Relaxed structures: R-3 In6WO12(11-20) on Fm-3m BaS(100)

2 cells of In6WO12(11-20) on 5 of BaS(100), with [1-10-1] along [001]; the film is strained by +4.7% and −0.7% in the plane and −1.9% along its normal. The learned potential PET-MAD placed the film on the substrate, for up to three pairs of terminations. DFT then relaxed up to 6 Å on each side of the interface, with the rest of the substrate held and the rest of the film rigid, and the same atoms of each slab alone.

The interface (30 Ba, 48 In, 96 O, 30 S and 8 W atoms), relaxed in r2SCAN+rVV10:
212
Lattice="4.517 4.517 0 -13.551 9.034 0 0 0 50.4" pbc="T T F"
S 0.002 0.002 7.313
Ba -2.255 2.259 7.307
S -4.515 4.519 7.313
S 0.002 4.519 7.313
Ba -6.772 6.776 7.307
Ba -2.255 6.776 7.307
S -9.032 9.036 7.313
S -4.515 9.036 7.313
Ba -11.289 11.293 7.307
Ba -6.772 11.293 7.307
Ba 0.004 0.004 10.447
S -2.257 2.264 10.439
S 2.26 2.264 10.439
Ba -4.513 4.521 10.447
Ba 0.004 4.521 10.447
S -6.774 6.781 10.439
S -2.257 6.781 10.439
Ba -9.03 9.038 10.447
Ba -4.513 9.038 10.447
S -6.774 11.298 10.439
S 0 0 13.656
Ba -2.259 2.259 13.656
Ba 2.259 2.259 13.656
S -4.517 4.517 13.656
S 0 4.517 13.656
Ba -6.776 6.776 13.656
Ba -2.259 6.776 13.656
S -9.034 9.034 13.656
S -4.517 9.034 13.656
Ba -6.776 11.293 13.656
Ba 0 0 16.85
S -2.259 2.259 16.85
S 2.259 2.259 16.85
Ba -4.517 4.517 16.85
Ba 0 4.517 16.85
S -6.776 6.776 16.85
S -2.259 6.776 16.85
Ba -9.034 9.034 16.85
Ba -4.517 9.034 16.85
S -6.776 11.293 16.85
S -4.528 9.012 19.872
Ba -6.767 6.725 20.05
Ba -11.229 11.304 19.979
Ba -6.846 11.288 20.027
Ba -2.203 2.303 20.12
S -4.545 4.452 20.136
S 0.045 4.579 20.079
Ba -2.297 6.742 20.078
S -9.05 8.954 20.111
S -13.504 9.074 20.05
Ba -4.712 9.191 22.865
S 2.345 2.487 23.026
Ba 0.1 4.677 23.22
S -6.945 11.138 23.174
S -1.839 2.291 23.323
S -2.633 6.808 23.329
Ba -13.24 9.029 23.329
S -6.759 6.672 23.421
Ba -9.136 8.927 23.628
Ba -4.655 4.242 23.939
O -4.62 9.602 25.393
In 2.408 2.91 25.457
O 1.493 5.027 25.5
In -3.812 7.521 25.549
O -10.407 9.917 25.733
In -1.225 1.643 26.036
O -3.75 5.466 25.98
In -7.411 6.252 25.97
O -9.451 13.059 25.962
O -2.152 8.613 26.144
O -8.23 8.353 26.153
O -1.678 3.746 26.34
In -6.479 9.596 26.414
O 0.702 2.512 26.453
O -5.669 7.387 26.549
O -4.186 2.881 26.599
O -10.681 7.281 26.612
In -0.177 5.229 26.703
W -10.002 8.854 27.217
W -3.289 4.281 27.331
O -8.814 10.37 27.846
O -1.915 5.837 27.89
In -8.902 12.601 28.013
O -0.708 1.169 28.147
O -7.358 5.838 28.145
O -11.548 9.428 28.136
In -2.022 8.224 28.183
O -4.666 5.013 28.435
O -6.124 9.395 28.432
O 0.638 4.735 28.493
In 0.952 2.444 28.608
In -5.731 7.096 28.691
O -2.726 3.353 28.912
O -9.407 8 28.897
O 2.764 3.333 29.178
O -3.936 7.995 29.204
In 2.308 5.654 29.507
In -4.445 10.338 29.45
In -7.75 9.767 29.729
In -0.932 5.227 29.831
O -1.381 7.522 30.045
O -8.17 12.079 29.961
O -0.289 3.116 30.379
O -7.028 7.681 30.391
In -4.131 3.938 30.61
In -10.906 8.455 30.61
O 0.794 6.139 30.832
O -5.981 10.656 30.832
O -5.135 5.917 30.995
O -11.911 10.434 30.995
O -2.508 5.213 31.122
In -3.317 7.399 31.106
O -9.284 9.73 31.122
In -10.092 11.916 31.106
O -1.029 0.702 31.299
O -7.804 5.219 31.299
W 0.135 2.119 31.947
W -6.641 6.636 31.947
O 1.298 3.539 32.594
O -5.478 8.056 32.594
O -4.002 3.547 32.774
In 1.328 5.876 32.79
O -10.778 8.064 32.774
In -5.448 10.393 32.79
O -1.377 2.833 32.902
O -8.152 7.35 32.902
O -2.787 7.136 33.064
O -9.562 11.653 33.064
In -2.376 4.817 33.285
In -9.151 9.334 33.285
O 0.55 1.087 33.522
O -6.226 5.604 33.522
O -0.607 5.737 33.885
O -7.382 10.254 33.885
In -1.06 8.013 34.101
In -7.836 12.53 34.101
In 2.455 3.002 34.455
In -4.32 7.519 34.455
O 2.002 5.279 34.673
O -4.773 9.796 34.673
O -3.671 5.412 35.032
O -10.446 9.929 35.032
In -0.743 1.679 35.269
In -7.518 6.196 35.269
O -2.593 8.397 35.491
O -9.369 12.914 35.491
O -1.747 3.659 35.655
O -8.523 8.176 35.655
O 0.88 2.954 35.782
In 0.071 5.141 35.765
O -5.896 7.471 35.782
In -6.704 9.658 35.765
O -4.416 2.961 35.958
O -11.192 7.478 35.958
W -3.253 4.378 36.607
W -10.029 8.895 36.607
O -2.09 5.797 37.253
O -8.866 10.314 37.253
O -0.614 1.288 37.434
O -7.39 5.805 37.434
In -2.06 8.135 37.449
In -8.836 12.652 37.449
O -4.764 5.091 37.561
O -11.54 9.608 37.561
O 0.601 4.877 37.724
O -6.175 9.394 37.724
In 1.012 2.559 37.944
In -5.764 7.076 37.944
O -2.838 3.346 38.181
O -9.614 7.863 38.181
O 2.77 3.499 38.537
O -4.006 8.016 38.537
In 2.371 5.809 38.817
In -4.404 10.326 38.817
In -0.907 5.252 39.059
In -7.682 9.769 39.059
O -1.439 7.638 39.388
O -8.214 12.155 39.388
O -0.405 3.034 39.712
O -7.18 7.551 39.712
In -4.137 3.998 39.844
In -10.912 8.515 39.844
O 0.719 6.223 40.107
O -6.056 10.739 40.107
O -2.513 5.279 40.29
O -5.173 5.99 40.292
O -9.288 9.796 40.29
O -11.948 10.507 40.292
In -3.389 7.445 40.455
In -10.164 11.962 40.455
O 3.258 5.178 40.773
O -3.518 9.695 40.773
W 0.203 2.173 41.408
W -6.572 6.69 41.408
O 1.094 3.629 41.953
In 1.466 5.874 42.003
O -5.682 8.146 41.953
In -5.309 10.391 42.003
O -3.85 3.747 42.052
O -10.626 8.264 42.052
O -1.436 2.779 42.334
In -2.074 4.865 42.327
O -8.211 7.296 42.334
In -8.85 9.382 42.327
O -2.891 6.929 42.436
O -9.666 11.446 42.436
O 0.568 0.925 42.715
O -6.208 5.442 42.715
In -1.168 7.929 42.813
In -7.944 12.446 42.813
O -0.389 5.907 43.076
O -7.164 10.424 43.076

The strained slab of R-3 In6WO12(11-20) alone (48 In, 96 O and 8 W atoms), relaxed in r2SCAN+rVV10:
152
Lattice="4.517 4.517 0 -13.551 9.034 0 0 0 30.72" pbc="T T F"
O 1.809 5.088 6.579
O -4.967 9.605 6.579
In 2.587 3.07 6.829
In -4.188 7.587 6.829
O -3.67 5.559 6.929
O -10.446 10.075 6.929
O -2.467 8.585 7.211
O -9.242 13.102 7.212
In -1.022 1.617 7.316
O -1.655 3.702 7.308
In -7.798 6.134 7.316
O -8.43 8.219 7.308
O 0.76 2.71 7.592
In -0.047 5.129 7.641
O -6.016 7.227 7.592
In -6.823 9.646 7.641
O -4.173 2.844 7.684
O -10.948 7.361 7.683
W -3.296 4.31 8.236
W -10.072 8.827 8.236
O -1.837 5.822 8.869
O -8.613 10.339 8.869
In -1.969 8.076 9.186
In -8.744 12.592 9.186
O -0.589 1.205 9.353
O -4.696 4.998 9.36
O -7.364 5.722 9.353
O -11.472 9.515 9.36
O 0.692 4.767 9.533
O -6.084 9.284 9.533
In 1.036 2.477 9.797
In -5.739 6.994 9.797
O -2.688 3.447 9.927
O -9.463 7.964 9.927
O 2.854 3.36 10.246
O -3.922 7.877 10.246
In 2.317 5.737 10.576
In -4.458 10.254 10.576
In -0.956 5.192 10.824
In -7.731 9.71 10.825
O -1.359 7.506 11.104
O -8.134 12.023 11.104
O -0.263 3.14 11.478
O -7.039 7.657 11.478
In -4.113 3.924 11.688
In -10.888 8.441 11.688
O 0.812 6.125 11.91
O -5.963 10.642 11.91
O -5.117 5.903 12.074
O -11.893 10.42 12.074
O -2.49 5.199 12.2
In -3.299 7.385 12.184
O -9.266 9.716 12.2
In -10.074 11.902 12.184
O -1.011 0.688 12.377
O -7.786 5.205 12.377
W 0.153 2.105 13.025
W -6.623 6.622 13.025
O 1.316 3.525 13.672
O -5.46 8.042 13.672
O -3.984 3.533 13.852
In 1.346 5.862 13.868
O -10.76 8.05 13.852
In -5.43 10.379 13.868
O -1.359 2.819 13.98
O -8.134 7.336 13.98
O -2.769 7.122 14.142
O -9.544 11.639 14.142
In -2.358 4.803 14.363
In -9.133 9.32 14.363
O 0.568 1.073 14.6
O -6.208 5.59 14.6
O -0.589 5.723 14.963
O -7.364 10.24 14.963
In -1.042 7.999 15.179
In -7.818 12.516 15.179
In 2.473 2.989 15.533
In -4.302 7.505 15.533
O 2.02 5.264 15.751
O -4.755 9.781 15.751
O -3.653 5.398 16.11
O -10.428 9.915 16.11
In -0.725 1.665 16.347
In -7.5 6.182 16.347
O -2.575 8.383 16.569
O -9.351 12.9 16.569
O -1.729 3.645 16.733
O -8.505 8.162 16.733
In 0.089 5.127 16.843
In -6.686 9.643 16.843
O 0.898 2.94 16.86
O -5.878 7.457 16.86
O -4.398 2.947 17.036
O -11.174 7.464 17.036
W -3.235 4.364 17.685
W -10.011 8.881 17.685
O -2.072 5.783 18.331
O -8.848 10.3 18.331
O -0.596 1.274 18.512
O -7.372 5.791 18.512
In -2.042 8.121 18.527
In -8.818 12.638 18.527
O -4.746 5.077 18.639
O -11.522 9.594 18.639
O 0.619 4.863 18.802
O -6.157 9.38 18.802
In 1.03 2.545 19.023
In -5.746 7.062 19.023
O -2.82 3.332 19.259
O -9.596 7.849 19.259
O 2.788 3.485 19.615
O -3.988 8.002 19.615
In 2.389 5.795 19.895
In -4.386 10.312 19.895
In -0.889 5.238 20.137
In -7.664 9.755 20.137
O -1.421 7.624 20.466
O -8.196 12.141 20.466
O -0.387 3.02 20.79
O -7.162 7.537 20.79
In -4.119 3.984 20.922
In -10.894 8.501 20.922
O 0.737 6.208 21.185
O -6.038 10.726 21.185
O -2.495 5.265 21.368
O -5.155 5.976 21.37
O -9.27 9.782 21.368
O -11.93 10.493 21.37
In -3.371 7.431 21.533
In -10.146 11.948 21.533
O 3.276 5.164 21.851
O -3.5 9.681 21.851
W 0.221 2.159 22.486
W -6.554 6.676 22.486
O 1.112 3.615 23.032
O -5.663 8.132 23.032
O -3.832 3.733 23.13
In 1.484 5.86 23.081
O -10.608 8.25 23.13
In -5.291 10.377 23.081
O -1.418 2.765 23.413
In -2.056 4.851 23.405
O -8.193 7.282 23.413
In -8.832 9.368 23.405
O -2.873 6.915 23.514
O -9.648 11.432 23.514
O 0.586 0.911 23.793
O -6.19 5.428 23.793
In -1.15 7.915 23.892
In -7.926 12.432 23.892
O -0.371 5.893 24.154
O -7.146 10.41 24.154
